Relaxed surfaces of Ba4Te3 (I-43d)

Miller indices refer to the conventional cell with roughly a = 10.5 Å. A slab's termination, or an adsorbate's site, needn't be the most stable one. Unless it was free, the lattice is the bulk crystal's, which may come from another functional.

A (211) slab (24 Ba and 18 Te atoms, net moment 11.2 μB), relaxed in r2SCAN+rVV10 with the first 18 atoms held:
42
Lattice="8.9565 0 0 0 14.626 0 0 0 28.1883" pbc="T T F"
Ba 4.046 0 11.844
Ba 8.525 7.313 11.844
Ba 5.539 9.911 12.122
Ba 1.061 12.028 12.122
Ba 2.789 3.656 12.733
Ba 7.267 3.656 12.733
Te 0.746 0.914 13.261
Te 5.225 6.399 13.261
Ba 2.553 8.371 14.233
Ba 7.032 13.568 14.233
Te 8.21 10.055 14.316
Te 3.732 11.884 14.316
Te 5.225 1.828 14.844
Te 0.746 5.485 14.844
Ba 2.553 0 16.066
Ba 7.032 7.313 16.066
Ba 8.525 2.598 16.344
Ba 4.046 4.715 16.344
Ba 2.605 2.391 8.004
Ba 7.084 4.922 8.004
Ba 8.809 10.829 8.44
Ba 4.33 11.11 8.44
Te 6.541 8.257 9.103
Te 2.063 13.682 9.103
Ba 8.253 0.986 10.01
Ba 3.775 6.327 10.01
Te 5.159 2.932 10.142
Te 0.681 4.381 10.142
Te 2.26 9.282 10.66
Te 6.738 12.657 10.66
Ba 1.226 10.854 17.32
Ba 5.704 11.085 17.32
Te 3.664 8.162 17.441
Te 8.143 13.777 17.441
Te 2.283 2.737 18.51
Te 6.761 4.576 18.51
Ba 5.485 1.185 18.833
Ba 1.007 6.128 18.833
Te 7.92 8.965 19.025
Te 3.442 12.974 19.025
Ba 0.843 0.231 20.179
Ba 5.321 7.082 20.179

A (321) slab (32 Ba and 24 Te atoms, net moment 15.2 μB), relaxed in r2SCAN+rVV10 with the first 27 atoms held:
56
Lattice="8.9565 0 0 -2.9855 22.3416 0 0 0 28.4561" pbc="T T F"
Ba -0.432 13.123 12.046
Te 6.717 10.173 12.101
Ba -0.432 4.557 12.264
Ba 2.789 0.798 12.446
Ba 7.267 0.798 12.446
Te 5.225 14.761 12.446
Te -2.239 20.347 12.446
Te 0.746 16.557 12.792
Ba 5.539 7.055 13.028
Ba 4.046 18.226 13.028
Ba 1.061 9.134 13.428
Te 5.225 3.391 13.483
Ba 4.046 11.738 13.646
Te 2.239 20.945 14.174
Ba 2.553 5.144 14.81
Te 0.746 2.194 14.865
Ba -0.432 18.919 15.028
Te -0.746 6.782 15.21
Te 0.746 12.368 15.21
Ba -1.689 15.16 15.21
Ba 2.789 15.16 15.21
Te 3.732 8.578 15.556
Ba 7.032 10.247 15.792
Ba 5.539 21.418 15.792
Ba 4.046 1.155 16.192
Te 5.225 17.754 16.247
Ba 7.032 3.759 16.41
Ba 7.13 3.12 8.201
Ba 5.427 20.999 9.343
Te 3.879 17.954 9.489
Te 5.257 0.643 9.624
Ba 4.31 8.854 9.575
Ba -0.144 8.566 9.714
Te 6.472 6.002 9.782
Te 0.646 1.993 10.042
Ba 3.685 3.852 10.291
Ba 2.63 14.872 10.262
Ba -1.907 17.002 10.531
Te 2.106 11.243 10.726
Ba 1.252 19.797 10.718
Te 2.313 6.696 11.519
Te 5.2 12.959 16.786
Te 0.514 16.534 17.536
Ba 2.506 19.443 17.847
Te 3.688 4.335 17.919
Ba 2.618 10.959 17.896
Te -0.689 21.059 17.934
Ba 1.199 6.956 18.25
Te 6.756 0.558 18.286
Ba 5.759 7.254 18.336
Ba -0.742 13.356 18.703
Ba 1.001 2.033 18.881
Te -0.625 9.785 18.855
Ba -2.074 18.166 19.132
Te 7.907 4.779 19.632
Ba 5.317 2.698 20.381

A (332) slab (40 Ba and 30 Te atoms, net moment 19.4 μB), relaxed in r2SCAN+rVV10 with the first 30 atoms held:
70
Lattice="14.626 0 0 0 17.1505 0 0 0 28.4201" pbc="T T F"
Te 4.571 7.406 11.802
Te 10.055 15.981 11.802
Ba 1.058 6.339 12.31
Ba 13.568 14.915 12.31
Te 8.227 4.288 12.353
Te 6.399 12.863 12.353
Ba 10.969 1.908 13.093
Ba 3.656 10.483 13.093
Ba 2.598 0.103 13.412
Ba 12.028 8.678 13.412
Te 12.798 5.067 13.731
Te 1.828 13.642 13.731
Ba 7.313 7.242 13.905
Ba 7.313 15.817 13.905
Te 2.742 3.508 14.007
Te 11.884 12.083 14.007
Ba 6.255 2.441 14.515
Ba 8.371 11.017 14.515
Te 13.712 0.39 14.558
Te 0.914 8.965 14.558
Ba 3.656 6.585 15.298
Ba 10.969 15.16 15.298
Ba 9.911 4.78 15.617
Ba 4.715 13.355 15.617
Te 9.141 1.169 15.936
Te 5.485 9.745 15.936
Ba 0 3.344 16.11
Ba 0 11.919 16.11
Te 10.055 8.185 16.212
Te 4.571 16.761 16.212
Ba 13.517 5.344 8.144
Ba 1.109 13.919 8.144
Ba 3.388 1.207 8.643
Ba 11.238 9.782 8.643
Ba 2.436 8.015 9.041
Ba 12.19 16.59 9.041
Te 1.939 4.408 9.349
Te 12.687 12.983 9.349
Te 11.605 2.769 9.608
Te 3.021 11.344 9.608
Ba 8.28 1.581 10.1
Ba 6.346 10.156 10.1
Te 13.673 8.116 10.247
Te 0.953 16.691 10.247
Ba 10.824 5.895 10.94
Ba 3.802 14.47 10.94
Ba 4.858 4.131 11.157
Ba 9.768 12.707 11.157
Te 5.358 0.577 11.518
Te 9.268 9.152 11.518
Ba 14.516 2.581 11.563
Ba 0.11 11.157 11.563
Te 6.455 5.139 16.638
Te 8.171 13.715 16.638
Ba 13.408 7.344 16.964
Ba 1.218 15.919 16.964
Ba 3.714 2.755 17.67
Ba 10.912 11.33 17.67
Ba 11.93 0.9 18.142
Te 1.811 5.876 18.057
Ba 2.696 9.475 18.142
Te 12.815 14.451 18.057
Te 12.012 4.371 18.305
Ba 7.277 8.063 18.273
Te 2.614 12.946 18.305
Ba 7.349 16.639 18.273
Te 0.746 1.421 19.061
Te 13.88 9.996 19.061
Ba 14.582 4.343 20.297
Ba 0.044 12.918 20.297

A (211) slab (24 Ba and 18 Te atoms, net moment 11.4 μB), relaxed in r2SCAN+rVV10 with the first 16 atoms held:
42
Lattice="8.9565 0 0 0 14.626 0 0 0 28.4665" pbc="T T F"
Ba 5.539 9.911 12.122
Ba 1.061 12.028 12.122
Ba 2.789 3.656 12.733
Ba 7.267 3.656 12.733
Te 0.746 0.914 13.261
Te 5.225 6.399 13.261
Ba 2.553 8.371 14.233
Ba 7.032 13.568 14.233
Te 8.21 10.055 14.316
Te 3.732 11.884 14.316
Te 5.225 1.828 14.844
Te 0.746 5.485 14.844
Ba 2.553 0 16.066
Ba 7.032 7.313 16.066
Ba 8.525 2.598 16.344
Ba 4.046 4.715 16.344
Ba 2.68 2.191 8.052
Ba 8.823 10.943 8.332
Ba 4.383 11.223 8.487
Te 6.545 8.487 9.113
Te 2.041 13.713 9.166
Ba 8.178 1.077 10.013
Te 0.809 4.295 9.991
Ba 4.007 6.333 9.99
Te 5.124 2.923 10.137
Te 2.254 9.265 10.58
Te 6.817 12.667 10.694
Ba 8.646 7.207 11.561
Ba 4.153 14.604 11.801
Ba 5.679 10.818 16.918
Ba 1.273 10.866 17.398
Te 3.585 8.08 17.47
Te 8.115 13.73 17.529
Te 2.269 2.706 18.497
Te 6.759 4.623 18.534
Ba 5.506 1.32 18.742
Ba 0.967 6.124 18.826
Te 3.765 12.93 18.929
Te 7.888 9.015 19.028
Ba 1.085 0.035 20.241
Ba 5.269 7.175 20.253
Ba 6.804 11.981 20.511

A (211) slab (40 Ba and 30 Te atoms, net moment 18.3 μB), relaxed in r2SCAN+rVV10 with the first 16 atoms held:
70
Lattice="8.9565 0 0 0 14.626 0 0 0 36.9108" pbc="T T F"
Ba 8.525 2.598 16.344
Ba 4.046 4.715 16.344
Ba 1.296 10.969 16.955
Ba 5.774 10.969 16.955
Te 3.732 8.227 17.483
Te 8.21 13.712 17.483
Ba 5.539 1.058 18.455
Te 2.239 2.742 18.539
Te 6.717 4.571 18.539
Ba 1.061 6.255 18.455
Te 8.21 9.141 19.066
Te 3.732 12.798 19.066
Ba 1.061 0 20.288
Ba 5.539 7.313 20.288
Ba 2.553 9.911 20.566
Ba 7.032 12.028 20.566
Ba 2.714 2.176 8.044
Ba 8.906 10.988 8.429
Ba 4.451 11.255 8.49
Te 6.585 8.555 9.133
Te 2.109 13.728 9.26
Te 0.823 4.303 9.921
Ba 4.024 6.399 9.921
Ba 8.189 1.089 9.988
Te 5.152 2.966 10.118
Te 2.313 9.367 10.631
Te 6.821 12.666 10.757
Ba 8.691 7.204 11.54
Ba 4.218 0.072 11.857
Ba 5.57 9.873 12.253
Ba 1.089 12.135 12.272
Ba 2.793 3.786 12.669
Ba 7.274 3.581 12.791
Te 5.316 6.385 13.114
Te 0.807 1.002 13.229
Ba 2.626 8.325 14.157
Ba 7.12 13.61 14.231
Te 8.326 9.935 14.29
Te 3.824 11.969 14.324
Te 0.766 5.5 14.849
Te 5.198 1.804 14.883
Ba 6.977 7.281 15.999
Ba 2.513 14.59 16.075
Ba 4.269 3.63 21.122
Ba 8.725 3.607 21.193
Te 6.698 0.871 21.694
Te 2.19 6.34 21.693
Ba 8.544 8.458 22.662
Ba 4.004 13.602 22.661
Te 0.715 11.961 22.758
Te 5.296 10.15 22.899
Te 6.669 5.558 23.262
Te 2.307 1.844 23.398
Ba 8.505 0.088 24.5
Ba 3.974 7.334 24.463
Ba 0.909 4.688 24.727
Ba 5.635 2.619 24.766
Ba 2.655 10.835 25.34
Te 0.542 8.09 25.908
Ba 7.222 10.895 25.923
Te 5.134 13.768 25.973
Te 3.73 4.658 26.845
Te 8.225 2.766 27.042
Ba 2.532 1.368 27.14
Ba 6.882 6.168 27.301
Te 0.783 12.984 27.362
Te 4.833 9.023 27.477
Ba 7.052 0.051 28.7
Ba 2.224 7.141 28.659
Ba 3.804 12.016 28.936

A (210) slab (40 Ba and 30 Te atoms, net moment 18.8 μB), relaxed in r2SCAN+rVV10:
70
Lattice="10.3421 0 0 0 23.1257 0 0 0 27.0581" pbc="T T F"
Ba 7.053 21.573 7.876
Ba 0.65 1.372 8.068
Te 10.299 21.131 8.309
Ba 3.231 11.278 8.515
Ba 4.523 2.597 8.818
Ba 4.46 6.852 8.89
Te 1.519 4.625 8.953
Te 8.944 16.167 9.009
Te 7.766 1.532 9.125
Te 7.728 7.493 9.164
Ba 3.19 20.845 9.178
Ba 0.633 7.974 9.557
Te 0.043 11.625 9.655
Ba 7.048 10.718 9.847
Ba 5.881 17.267 9.846
Ba 1.555 14.854 10.165
Te 4.98 13.768 10.431
Ba 8.525 4.464 10.677
Ba 9.75 18.813 10.854
Te 2.59 0.564 11.112
Te 6.461 20.626 11.088
Te 3.877 9.29 11.296
Te 2.769 17.858 11.274
Ba 9.608 22.665 11.48
Ba 8.363 14.086 11.621
Te 5.167 4.725 11.694
Ba 5.934 0.901 12.117
Ba 1.931 3.736 12.255
Ba 7.058 7.652 12.598
Te 0.107 6.972 12.823
Ba 0.752 10.545 12.824
Ba 3.339 20.656 13.096
Ba 4.508 11.989 13.425
Te 9.103 2.313 13.529
Te 7.744 10.888 13.509
Te 1.324 13.875 13.529
Te 7.744 16.863 13.549
Ba 4.508 15.761 13.633
Ba 3.339 7.095 13.962
Ba 0.752 17.206 14.234
Te 0.107 20.779 14.235
Ba 7.058 20.099 14.46
Ba 1.931 0.89 14.803
Ba 5.934 3.724 14.941
Ba 8.363 13.665 15.437
Te 5.167 23.026 15.365
Ba 9.608 5.085 15.578
Te 2.769 9.893 15.784
Te 3.877 18.461 15.762
Te 2.59 4.061 15.946
Te 6.461 7.124 15.97
Ba 9.75 8.938 16.205
Ba 8.525 0.161 16.381
Te 4.98 13.983 16.627
Ba 1.555 12.897 16.894
Ba 5.881 10.484 17.213
Ba 7.048 17.033 17.212
Te 0.043 16.126 17.403
Ba 0.633 19.776 17.501
Te 7.766 3.094 17.933
Ba 3.19 6.906 17.88
Te 7.728 20.257 17.894
Te 8.944 11.584 18.049
Te 1.519 0 18.105
Ba 4.523 2.028 18.24
Ba 4.46 20.899 18.168
Ba 3.231 16.473 18.543
Te 10.299 6.62 18.749
Ba 0.65 3.253 18.99
Ba 7.053 6.178 19.182

A (210) slab (40 Ba and 30 Te atoms, net moment 18.4 μB), relaxed in r2SCAN+rVV10 with the first 28 atoms held:
70
Lattice="10.3421 0 0 0 23.1257 0 0 0 27.3629" pbc="T T F"
Ba 7.008 21.635 11.521
Ba 0.748 1.309 11.703
Te 0 20.813 11.947
Ba 3.334 11.41 12.19
Ba 4.423 2.647 12.373
Te 7.757 1.734 12.525
Te 1.293 4.625 12.525
Te 7.757 7.516 12.525
Te 9.049 16.188 12.525
Ba 4.423 6.603 12.678
Ba 3.334 20.965 12.86
Te 0 11.563 13.103
Ba 0.748 7.942 13.347
Ba 7.008 10.741 13.529
Ba 1.837 14.697 13.834
Ba 5.919 17.497 14.016
Te 5.171 13.875 14.26
Ba 8.505 4.473 14.503
Ba 9.594 18.835 14.685
Te 2.586 0.578 14.838
Te 3.878 9.25 14.838
Te 2.586 17.922 14.838
Te 6.464 20.813 14.838
Ba 9.594 22.791 14.99
Ba 8.505 14.028 15.172
Te 5.171 4.625 15.416
Ba 5.919 1.004 15.659
Ba 1.837 3.803 15.842
Ba 4.436 20.345 8.126
Te 7.655 21.379 8.072
Te 9.135 6.972 8.15
Ba 3.341 11.46 8.267
Te 10.083 2.401 8.638
Ba 0.633 22.135 8.585
Ba 6.732 1.534 8.685
Ba 1.714 5.36 9.012
Ba 5.964 8.012 8.972
Te 5.074 4.633 9.596
Ba 8.529 18.366 9.769
Ba 9.698 9.633 10.012
Te 6.471 11.498 10.134
Te 3.837 23.099 10.138
Ba 9.608 13.634 10.204
Te 2.602 14.238 10.249
Te 2.689 8.577 10.312
Ba 8.365 4.767 10.602
Te 5.245 18.566 10.865
Ba 5.811 14.944 11.004
Ba 1.937 17.525 11.182
Ba 7.155 7.939 16.219
Ba 0.635 10.527 16.395
Te 0.14 6.873 16.484
Ba 3.3 20.58 16.774
Te 7.83 16.856 17.035
Te 7.705 11.224 17.091
Ba 4.361 11.977 17.086
Te 1.233 13.976 17.235
Te 8.937 2.37 17.298
Ba 4.469 16.027 17.313
Ba 3.441 7.095 17.801
Te 10.339 20.769 17.768
Ba 7.023 20.108 18.205
Ba 0.62 17.322 18.326
Ba 1.598 0.762 18.554
Ba 5.675 3.319 18.734
Te 4.929 22.933 18.755
Ba 8.353 13.978 19.097
Ba 9.606 5.198 19.222
Te 6.527 6.545 19.246
Te 2.422 4.021 19.294

A (111) slab (32 Ba and 24 Te atoms, net moment 15.6 μB), relaxed in r2SCAN+rVV10 with the first 28 atoms held:
56
Lattice="14.626 0 0 7.313 12.6665 0 0 0 29.4701" pbc="T T F"
Te 6.399 1.583 12.064
Te 10.055 4.75 12.064
Te 5.485 6.333 12.064
Ba 13.568 3.611 12.378
Ba 19.341 9.944 12.378
Ba 10.969 11.777 12.378
Ba 14.626 8.444 12.614
Te 11.884 0.528 13.557
Te 1.828 2.111 13.557
Te 8.227 10.028 13.557
Ba 17.224 5.722 13.871
Ba 10.969 7.555 13.871
Ba 15.684 12.056 13.871
Ba 7.313 4.222 14.106
Te 13.712 5.805 15.049
Te 17.368 8.972 15.049
Te 12.798 10.555 15.049
Ba 4.715 1.5 15.364
Ba 10.969 3.333 15.364
Ba 6.255 7.833 15.364
Ba 0 0 15.599
Te 8.227 1.583 16.542
Te 4.571 4.75 16.542
Te 9.141 6.333 16.542
Ba 15.684 3.611 16.857
Ba 9.911 9.944 16.857
Ba 18.282 11.777 16.857
Ba 14.626 8.444 17.092
Ba 15.763 3.298 8.159
Ba 9.6 10.033 8.159
Ba 18.515 12.002 8.159
Te 3.021 0.526 9.072
Te 12.66 2.353 9.072
Te 6.258 9.787 9.072
Ba 12.061 5.855 9.409
Ba 18.151 7.517 9.409
Ba 13.666 11.961 9.409
Te 15.527 5.729 10.611
Te 11.824 9.022 10.611
Te 16.527 10.582 10.611
Ba 0 0 10.963
Ba 9.825 1.59 10.973
Ba 3.778 3.362 10.973
Ba 8.336 7.714 10.973
Te 2.694 0.555 17.975
Te 12.799 2.056 17.975
Te 6.446 10.056 17.975
Ba 11.968 5.67 18.544
Ba 18.358 7.529 18.544
Ba 13.552 12.134 18.544
Ba 7.313 4.222 18.601
Te 15.399 5.886 19.45
Te 12.024 9.054 19.45
Te 16.455 10.393 19.45
Ba 0 0 19.795
Ba 14.626 8.444 21.331

A (310) slab (32 Ba and 24 Te atoms, net moment 15.1 μB), relaxed in r2SCAN+rVV10 with the first 24 atoms held:
56
Lattice="10.3421 0 0 -5.1711 16.3523 0 0 0 27.9998" pbc="T T F"
Ba 4.423 7.703 11.45
Ba 1.837 15.879 11.45
Te 1.293 5.723 11.579
Ba 4.423 3.744 11.708
Ba -3.334 11.92 11.708
Ba 0.748 9.123 11.924
Te 7.757 2.862 11.988
Te 5.171 15.126 11.988
Ba -1.837 15.406 12.87
Te 3.878 10.629 13.215
Ba -1.837 5.852 13.559
Te 2.586 2.044 14.441
Te 5.171 6.132 14.441
Ba 0.748 12.135 14.505
Ba 9.594 1.162 14.721
Ba 7.008 9.338 14.721
Te 1.293 15.535 14.85
Ba 1.837 5.379 14.979
Ba 4.423 13.555 14.979
Ba 5.919 2.582 15.194
Te 0 8.585 15.259
Te -2.586 12.673 15.259
Ba 3.334 8.865 16.141
Te -1.293 4.088 16.485
Ba 5.817 8.96 8.039
Te -0.203 3.005 8.053
Ba -0.653 14.202 8.115
Te 2.537 15.283 8.093
Ba 1.943 5.767 8.192
Te -3.651 12.363 8.294
Ba 6.803 2.217 8.353
Ba -0.698 10.094 8.448
Ba -4.515 15.895 8.493
Te 5.262 5.419 8.708
Te 2.53 9.121 8.78
Ba -1.785 5.75 9.615
Ba 3.34 12.283 9.832
Te 3.814 0.802 9.898
Te -2.596 8.642 11.204
Te 0.058 12.697 11.157
Ba 0.693 2.345 11.324
Ba -2.042 15.672 16.831
Te 2.684 11.861 17.58
Ba 5.775 5.537 17.806
Te 4.966 16.122 17.906
Ba -0.705 10.939 18.03
Ba 1.972 2.997 18.073
Te 6.453 9.066 18.193
Ba 1.623 15.027 18.345
Te 5.25 1.892 18.48
Te 2.588 6.359 18.483
Ba -0.743 6.907 18.476
Ba 5.881 12.71 18.878
Ba 8.448 2.532 19.468
Te -1.325 13.809 19.575
Ba 3.341 9.369 20.039

A (310) slab (32 Ba and 24 Te atoms, net moment 15 μB), relaxed in r2SCAN+rVV10 with the first 25 atoms held:
56
Lattice="10.3421 0 0 -5.1711 16.3523 0 0 0 28.5375" pbc="T T F"
Te -2.586 8.585 12.397
Te 0 12.673 12.397
Ba 0.748 2.324 12.461
Ba 4.423 7.703 12.677
Ba 1.837 15.879 12.677
Te 1.293 5.723 12.806
Ba 4.423 3.744 12.935
Ba -3.334 11.92 12.935
Te 7.757 2.862 13.215
Ba 0.748 9.123 13.15
Te 5.171 15.126 13.215
Ba -1.837 15.406 14.097
Te 3.878 10.629 14.441
Ba -1.837 5.852 14.785
Te 2.586 2.044 15.667
Te 5.171 6.132 15.667
Ba 0.748 12.135 15.732
Ba 9.594 1.162 15.947
Ba 7.008 9.338 15.947
Te 1.293 15.535 16.076
Ba 1.837 5.379 16.205
Ba 4.423 13.555 16.205
Ba 5.919 2.582 16.421
Te 0 8.585 16.485
Te -2.586 12.673 16.485
Te -1.378 7.484 8.122
Ba 3.226 2.397 8.151
Ba 5.972 8.78 9.014
Ba -0.769 14.443 9.125
Te 0.034 2.976 9.186
Ba 1.587 6.186 9.328
Te 2.504 15.075 9.328
Ba 7.059 2.032 9.532
Te -3.671 12.228 9.543
Ba -0.561 10.328 9.676
Te 4.959 5.17 9.754
Ba -4.6 15.673 9.761
Te 2.706 9.285 10.096
Ba 8.299 5.592 10.861
Te 3.808 0.816 11.162
Ba 3.376 12.363 11.236
Te 9.002 4.122 17.674
Ba 3.378 8.968 17.659
Ba -1.886 15.591 18.065
Te 2.553 12.004 18.846
Ba 5.721 5.556 19.117
Te 5.166 15.973 19.081
Ba 1.938 2.917 19.247
Ba -0.705 11.112 19.18
Te 6.705 8.967 19.363
Ba 1.791 15.241 19.388
Te 2.508 6.235 19.57
Ba -0.76 6.881 19.63
Ba 5.812 12.351 19.629
Te 5.138 1.875 19.767
Ba 8.436 2.349 20.509
